Relaxed structures from a DFT study of the etch step *NbF2 + *F → NbF3(g) (the Nb is an adatom, and takes F from the terrace) on Nb(110) with 3.3 F per nm² on its terrace

They can include metastable forms and reference structures, such as a clean host or a free molecule. Learned potentials proposed many of the starting structures, and made any amorphous part.

A slab (6 F and 65 Nb atoms), relaxed in r2SCAN+rVV10 with the first 32 atoms held:
71
Lattice="11.4108 0 0 -3.8036 10.7582 0 0 0 22.5" pbc="T T F"
Nb 0.951 1.345 6
Nb 3.804 1.345 6
Nb 6.656 1.345 6
Nb 9.509 1.345 6
Nb 0 4.034 6
Nb 2.853 4.034 6
Nb 5.705 4.034 6
Nb 8.558 4.034 6
Nb -0.951 6.724 6
Nb 1.902 6.724 6
Nb 4.755 6.724 6
Nb 7.607 6.724 6
Nb -1.902 9.413 6
Nb 0.951 9.413 6
Nb 3.804 9.413 6
Nb 6.656 9.413 6
Nb 0 0 8.329
Nb 2.853 0 8.329
Nb 5.705 0 8.329
Nb 8.558 0 8.329
Nb -0.951 2.69 8.329
Nb 1.902 2.69 8.329
Nb 4.755 2.69 8.329
Nb 7.607 2.69 8.329
Nb -1.902 5.379 8.329
Nb 0.951 5.379 8.329
Nb 3.804 5.379 8.329
Nb 6.656 5.379 8.329
Nb -2.853 8.069 8.329
Nb 0 8.069 8.329
Nb 2.853 8.069 8.329
Nb 5.705 8.069 8.329
Nb 0.936 1.36 10.645
Nb -0.011 4.046 10.62
Nb 5.689 4.026 10.58
Nb -0.93 6.714 10.634
Nb 4.733 6.733 10.632
Nb 7.651 6.733 10.638
Nb -1.881 9.403 10.647
Nb 3.811 9.408 10.636
Nb 3.783 1.347 10.669
Nb 6.663 1.338 10.655
Nb 9.505 1.342 10.713
Nb 8.582 4.009 10.681
Nb 2.822 4.061 10.701
Nb 1.898 6.728 10.691
Nb 0.95 9.423 10.686
Nb 6.675 9.413 10.688
Nb 6.678 5.41 12.734
Nb 1.743 2.736 12.87
Nb 4.747 2.704 12.927
Nb -1.833 5.379 12.891
Nb 0.855 5.404 12.906
Nb -2.712 8.04 12.925
Nb 2.901 8.109 12.871
Nb 5.698 8.094 12.934
Nb 1.993 10.737 12.94
Nb 2.793 0.029 12.964
Nb -0.909 2.654 12.983
Nb -0.017 8.101 12.998
Nb -3.729 10.713 12.977
Nb 4.731 10.72 12.958
Nb 7.543 2.647 13.095
Nb 3.789 5.474 13.131
F 9.97 0.951 14.34
F 3.222 1.758 14.252
F 7.18 9.002 14.299
F 0.514 9.834 14.328
Nb 5.852 4.219 14.836
F 7.465 3.009 15.205
F 4.12 5.215 15.233

A slab (6 F and 65 Nb atoms), relaxed in r2SCAN+rVV10 with the first 32 atoms held:
71
Lattice="11.4108 0 0 -3.8036 10.7582 0 0 0 22.5" pbc="T T F"
Nb 0.951 1.345 6
Nb 3.804 1.345 6
Nb 6.656 1.345 6
Nb 9.509 1.345 6
Nb 0 4.034 6
Nb 2.853 4.034 6
Nb 5.705 4.034 6
Nb 8.558 4.034 6
Nb -0.951 6.724 6
Nb 1.902 6.724 6
Nb 4.755 6.724 6
Nb 7.607 6.724 6
Nb -1.902 9.413 6
Nb 0.951 9.413 6
Nb 3.804 9.413 6
Nb 6.656 9.413 6
Nb 0 0 8.329
Nb 2.853 0 8.329
Nb 5.705 0 8.329
Nb 8.558 0 8.329
Nb -0.951 2.69 8.329
Nb 1.902 2.69 8.329
Nb 4.755 2.69 8.329
Nb 7.607 2.69 8.329
Nb -1.902 5.379 8.329
Nb 0.951 5.379 8.329
Nb 3.804 5.379 8.329
Nb 6.656 5.379 8.329
Nb -2.853 8.069 8.329
Nb 0 8.069 8.329
Nb 2.853 8.069 8.329
Nb 5.705 8.069 8.329
Nb 0.93 1.369 10.646
Nb 5.688 4.029 10.599
Nb -0.005 4.05 10.606
Nb -0.931 6.709 10.628
Nb 4.737 6.726 10.629
Nb 7.649 6.732 10.639
Nb -1.883 9.405 10.642
Nb 3.81 9.4 10.627
Nb 9.499 1.342 10.7
Nb 3.79 1.352 10.674
Nb 6.667 1.351 10.671
Nb 8.566 4.009 10.691
Nb 2.833 4.055 10.694
Nb 1.901 6.727 10.691
Nb 0.959 9.426 10.679
Nb 6.671 9.419 10.69
Nb 6.673 5.425 12.761
Nb -0.923 2.701 12.938
Nb 1.758 2.738 12.882
Nb -1.842 5.367 12.877
Nb 0.856 5.393 12.903
Nb -2.713 8.042 12.919
Nb 2.903 8.096 12.878
Nb 5.694 8.079 12.938
Nb 2.01 10.741 12.92
Nb 4.721 10.699 12.946
Nb 2.773 0.031 12.96
Nb 4.731 2.708 12.957
Nb -0.018 8.102 12.983
Nb -3.72 10.719 12.966
Nb 3.773 5.469 13.115
Nb 7.555 2.652 13.225
F 9.283 1.46 14.311
F 3.229 1.73 14.268
F 7.181 9.035 14.301
F 0.515 9.84 14.302
Nb 5.786 4.264 14.862
F 4.059 5.259 15.238
F 7.36 3.063 15.307

A slab (6 F and 65 Nb atoms), relaxed in r2SCAN+rVV10 with the first 32 atoms held:
71
Lattice="11.4108 0 0 -3.8036 10.7582 0 0 0 22.5" pbc="T T F"
Nb 0.951 1.345 6
Nb 3.804 1.345 6
Nb 6.656 1.345 6
Nb 9.509 1.345 6
Nb 0 4.034 6
Nb 2.853 4.034 6
Nb 5.705 4.034 6
Nb 8.558 4.034 6
Nb -0.951 6.724 6
Nb 1.902 6.724 6
Nb 4.755 6.724 6
Nb 7.607 6.724 6
Nb -1.902 9.413 6
Nb 0.951 9.413 6
Nb 3.804 9.413 6
Nb 6.656 9.413 6
Nb 0 0 8.329
Nb 2.853 0 8.329
Nb 5.705 0 8.329
Nb 8.558 0 8.329
Nb -0.951 2.69 8.329
Nb 1.902 2.69 8.329
Nb 4.755 2.69 8.329
Nb 7.607 2.69 8.329
Nb -1.902 5.379 8.329
Nb 0.951 5.379 8.329
Nb 3.804 5.379 8.329
Nb 6.656 5.379 8.329
Nb -2.853 8.069 8.329
Nb 0 8.069 8.329
Nb 2.853 8.069 8.329
Nb 5.705 8.069 8.329
Nb 5.694 4.009 10.597
Nb 0.001 4.056 10.601
Nb -0.947 6.728 10.64
Nb 7.635 6.736 10.637
Nb -1.905 9.423 10.636
Nb 3.812 9.404 10.609
Nb 3.797 1.341 10.683
Nb 6.677 1.331 10.678
Nb 9.502 1.347 10.689
Nb 0.934 1.366 10.658
Nb 2.832 4.049 10.687
Nb 8.576 4.007 10.679
Nb 1.9 6.728 10.717
Nb 4.74 6.731 10.651
Nb 0.952 9.418 10.692
Nb 6.666 9.418 10.654
Nb 6.686 5.392 12.758
Nb -0.901 2.733 12.936
Nb 1.787 2.769 12.893
Nb -1.838 5.379 12.858
Nb -2.824 8.113 12.921
Nb 5.71 8.064 12.873
Nb -3.751 10.732 12.893
Nb 2.028 10.663 12.92
Nb 2.752 0.033 12.976
Nb 4.74 2.684 12.966
Nb 0.843 5.419 12.977
Nb -0.091 8.135 12.995
Nb 2.896 8.096 12.951
Nb 4.789 10.642 12.956
Nb 3.843 5.373 13.072
Nb 7.588 2.633 13.218
F 9.324 1.464 14.292
F 3.244 1.72 14.277
F 1.463 7.133 14.323
F 0.477 9.869 14.311
Nb 5.805 4.242 14.869
F 4.083 5.283 15.211
F 7.377 3.035 15.303

A slab (3 F and 64 Nb atoms), relaxed in r2SCAN+rVV10 with the first 32 atoms held:
67
Lattice="11.4108 0 0 -3.8036 10.7582 0 0 0 22.5" pbc="T T F"
Nb 0.951 1.345 6
Nb 3.804 1.345 6
Nb 6.656 1.345 6
Nb 9.509 1.345 6
Nb 0 4.034 6
Nb 2.853 4.034 6
Nb 5.705 4.034 6
Nb 8.558 4.034 6
Nb -0.951 6.724 6
Nb 1.902 6.724 6
Nb 4.755 6.724 6
Nb 7.607 6.724 6
Nb -1.902 9.413 6
Nb 0.951 9.413 6
Nb 3.804 9.413 6
Nb 6.656 9.413 6
Nb 0 0 8.329
Nb 2.853 0 8.329
Nb 5.705 0 8.329
Nb 8.558 0 8.329
Nb -0.951 2.69 8.329
Nb 1.902 2.69 8.329
Nb 4.755 2.69 8.329
Nb 7.607 2.69 8.329
Nb -1.902 5.379 8.329
Nb 0.951 5.379 8.329
Nb 3.804 5.379 8.329
Nb 6.656 5.379 8.329
Nb -2.853 8.069 8.329
Nb 0 8.069 8.329
Nb 2.853 8.069 8.329
Nb 5.705 8.069 8.329
Nb 6.655 1.341 10.649
Nb 0.005 4.038 10.623
Nb 5.706 4.027 10.639
Nb -0.95 6.721 10.646
Nb 3.813 9.405 10.642
Nb 3.787 1.348 10.685
Nb 9.505 1.348 10.682
Nb 0.934 1.362 10.662
Nb 2.846 4.04 10.667
Nb 8.56 4.03 10.651
Nb 1.908 6.721 10.693
Nb 4.769 6.714 10.653
Nb 7.618 6.722 10.657
Nb -1.916 9.427 10.669
Nb 0.955 9.412 10.706
Nb 6.652 9.42 10.663
Nb -1.878 5.393 12.837
Nb 0.017 0.006 12.89
Nb 2.762 0.037 12.927
Nb 1.853 2.722 12.913
Nb 4.747 2.704 12.87
Nb 7.544 2.699 12.897
Nb 3.889 5.333 12.886
Nb 6.664 5.351 12.892
Nb 2.981 8.021 12.927
Nb 5.738 8.043 12.901
Nb 8.549 8.089 12.887
Nb 1.91 10.742 12.932
Nb -0.952 2.731 12.955
Nb 0.943 5.373 12.953
Nb -0.057 8.086 12.967
Nb 4.727 10.721 12.957
F 9.041 1.664 14.289
F 1.471 7.12 14.29
F 0.455 9.793 14.288

A molecule (3 F and 1 Nb atoms), relaxed in r2SCAN+rVV10:
4
pbc="F F F"
Nb 0.038 0.061 0.015
F 1.856 -0.216 0.246
F -0.939 1.634 0.102
F -0.955 -1.479 -0.363

A slab (6 F and 65 Nb atoms), relaxed in r2SCAN+rVV10 with the first 32 atoms held:
71
Lattice="11.4108 0 0 -3.8036 10.7582 0 0 0 22.5" pbc="T T F"
Nb 0.951 1.345 6
Nb 3.804 1.345 6
Nb 6.656 1.345 6
Nb 9.509 1.345 6
Nb 0 4.034 6
Nb 2.853 4.034 6
Nb 5.705 4.034 6
Nb 8.558 4.034 6
Nb -0.951 6.724 6
Nb 1.902 6.724 6
Nb 4.755 6.724 6
Nb 7.607 6.724 6
Nb -1.902 9.413 6
Nb 0.951 9.413 6
Nb 3.804 9.413 6
Nb 6.656 9.413 6
Nb 0 0 8.329
Nb 2.853 0 8.329
Nb 5.705 0 8.329
Nb 8.558 0 8.329
Nb -0.951 2.69 8.329
Nb 1.902 2.69 8.329
Nb 4.755 2.69 8.329
Nb 7.607 2.69 8.329
Nb -1.902 5.379 8.329
Nb 0.951 5.379 8.329
Nb 3.804 5.379 8.329
Nb 6.656 5.379 8.329
Nb -2.853 8.069 8.329
Nb 0 8.069 8.329
Nb 2.853 8.069 8.329
Nb 5.705 8.069 8.329
Nb 3.812 1.332 10.642
Nb 6.669 1.353 10.622
Nb 9.489 1.354 10.629
Nb -0.951 6.732 10.64
Nb 4.762 6.694 10.621
Nb 7.63 6.708 10.631
Nb 6.65 9.427 10.627
Nb 0.919 1.351 10.66
Nb 2.857 4.027 10.676
Nb 5.72 4.018 10.709
Nb -0.011 4.058 10.678
Nb 8.549 4.055 10.69
Nb 1.914 6.724 10.654
Nb -1.898 9.416 10.7
Nb 0.968 9.401 10.712
Nb 3.779 9.425 10.667
Nb 5.739 8.09 12.743
Nb 1.888 2.633 12.818
Nb 4.797 2.569 12.826
Nb 8.54 0.049 12.874
Nb 11.312 0.068 12.948
Nb 7.671 2.637 12.89
Nb -1.865 5.444 12.935
Nb 0.962 5.452 12.947
Nb 0.03 8.021 12.938
Nb 2.772 0.05 12.983
Nb 5.66 0.053 12.968
Nb 10.423 2.685 12.972
Nb 3.839 5.378 12.997
Nb -2.819 8.063 12.952
Nb 6.778 5.429 13.14
Nb 2.921 8.001 13.087
F -0.374 4.346 14.305
F 0.437 9.714 14.316
F -2.443 9.773 14.316
Nb 4.916 6.92 14.941
F 3.82 5.187 15.149
F 6.473 5.624 15.239
F 3.192 7.979 15.23

A slab (6 F and 65 Nb atoms), relaxed in r2SCAN+rVV10 with the first 32 atoms held:
71
Lattice="11.4108 0 0 -3.8036 10.7582 0 0 0 22.5" pbc="T T F"
Nb 0.951 1.345 6
Nb 3.804 1.345 6
Nb 6.656 1.345 6
Nb 9.509 1.345 6
Nb 0 4.034 6
Nb 2.853 4.034 6
Nb 5.705 4.034 6
Nb 8.558 4.034 6
Nb -0.951 6.724 6
Nb 1.902 6.724 6
Nb 4.755 6.724 6
Nb 7.607 6.724 6
Nb -1.902 9.413 6
Nb 0.951 9.413 6
Nb 3.804 9.413 6
Nb 6.656 9.413 6
Nb 0 0 8.329
Nb 2.853 0 8.329
Nb 5.705 0 8.329
Nb 8.558 0 8.329
Nb -0.951 2.69 8.329
Nb 1.902 2.69 8.329
Nb 4.755 2.69 8.329
Nb 7.607 2.69 8.329
Nb -1.902 5.379 8.329
Nb 0.951 5.379 8.329
Nb 3.804 5.379 8.329
Nb 6.656 5.379 8.329
Nb -2.853 8.069 8.329
Nb 0 8.069 8.329
Nb 2.853 8.069 8.329
Nb 5.705 8.069 8.329
Nb 0.002 4.026 10.612
Nb 1.906 6.751 10.632
Nb 3.798 9.402 10.646
Nb 0.966 1.321 10.669
Nb 3.81 1.323 10.674
Nb 6.647 1.344 10.659
Nb 9.509 1.341 10.681
Nb 2.873 4.024 10.657
Nb 8.543 4.031 10.66
Nb 5.67 4.05 10.659
Nb -0.976 6.737 10.656
Nb 4.737 6.722 10.688
Nb 7.584 6.711 10.68
Nb -1.892 9.393 10.664
Nb 0.951 9.408 10.686
Nb 6.673 9.404 10.655
Nb 0.91 5.346 12.731
Nb 1.891 2.675 12.82
Nb 7.543 2.737 12.83
Nb 5.67 8.084 12.767
Nb 9.508 5.314 12.9
Nb -3.78 10.725 12.938
Nb 1.935 10.72 12.873
Nb 4.749 10.751 12.948
Nb -0.929 2.692 12.972
Nb 4.766 2.681 12.978
Nb 6.657 5.34 12.998
Nb 2.816 8.07 13.044
Nb 8.532 8.087 12.971
Nb -1.008 10.745 12.973
Nb -0.06 8.054 13.093
Nb 3.807 5.321 13.163
F 4.284 0.973 14.305
F 9.948 1.02 14.325
F 8.108 6.388 14.327
Nb 1.647 6.44 14.956
F 0.112 7.754 15.226
F 2.813 8.112 15.191
F 3.406 5.455 15.269

A slab (6 F and 65 Nb atoms), relaxed in r2SCAN+rVV10 with the first 32 atoms held:
71
Lattice="11.4108 0 0 -3.8036 10.7582 0 0 0 22.5" pbc="T T F"
Nb 0.951 1.345 6
Nb 3.804 1.345 6
Nb 6.656 1.345 6
Nb 9.509 1.345 6
Nb 0 4.034 6
Nb 2.853 4.034 6
Nb 5.705 4.034 6
Nb 8.558 4.034 6
Nb -0.951 6.724 6
Nb 1.902 6.724 6
Nb 4.755 6.724 6
Nb 7.607 6.724 6
Nb -1.902 9.413 6
Nb 0.951 9.413 6
Nb 3.804 9.413 6
Nb 6.656 9.413 6
Nb 0 0 8.329
Nb 2.853 0 8.329
Nb 5.705 0 8.329
Nb 8.558 0 8.329
Nb -0.951 2.69 8.329
Nb 1.902 2.69 8.329
Nb 4.755 2.69 8.329
Nb 7.607 2.69 8.329
Nb -1.902 5.379 8.329
Nb 0.951 5.379 8.329
Nb 3.804 5.379 8.329
Nb 6.656 5.379 8.329
Nb -2.853 8.069 8.329
Nb 0 8.069 8.329
Nb 2.853 8.069 8.329
Nb 5.705 8.069 8.329
Nb 2.829 4.059 10.641
Nb -0.93 6.729 10.634
Nb 4.728 6.717 10.63
Nb 7.619 6.714 10.632
Nb 3.781 9.431 10.647
Nb 6.668 9.402 10.62
Nb 0.95 1.328 10.696
Nb 3.816 1.344 10.674
Nb 9.496 1.346 10.71
Nb 6.663 1.36 10.683
Nb -0.016 4.042 10.652
Nb 5.681 4.045 10.688
Nb 8.544 4.06 10.674
Nb 1.904 6.736 10.69
Nb -1.859 9.396 10.652
Nb 0.987 9.396 10.669
Nb 4.696 2.75 12.84
Nb 0.856 5.397 12.832
Nb 5.734 8.096 12.75
Nb 1.873 2.659 12.914
Nb 7.591 2.739 12.949
Nb 10.364 2.728 12.949
Nb -1.876 5.371 12.901
Nb -2.789 8.023 12.851
Nb 0.013 8.096 12.917
Nb -0.882 10.693 12.912
Nb 5.704 0.044 12.971
Nb 3.773 5.405 12.988
Nb -3.73 10.67 12.971
Nb 4.796 10.734 12.962
Nb 6.677 5.418 13.122
Nb 2.859 8.176 13.152
F 1.487 0.997 14.298
F 10.074 0.988 14.316
F 6.144 1.767 14.305
Nb 4.888 6.928 14.952
F 3.656 5.304 15.147
F 6.423 5.622 15.246
F 3.165 7.973 15.262
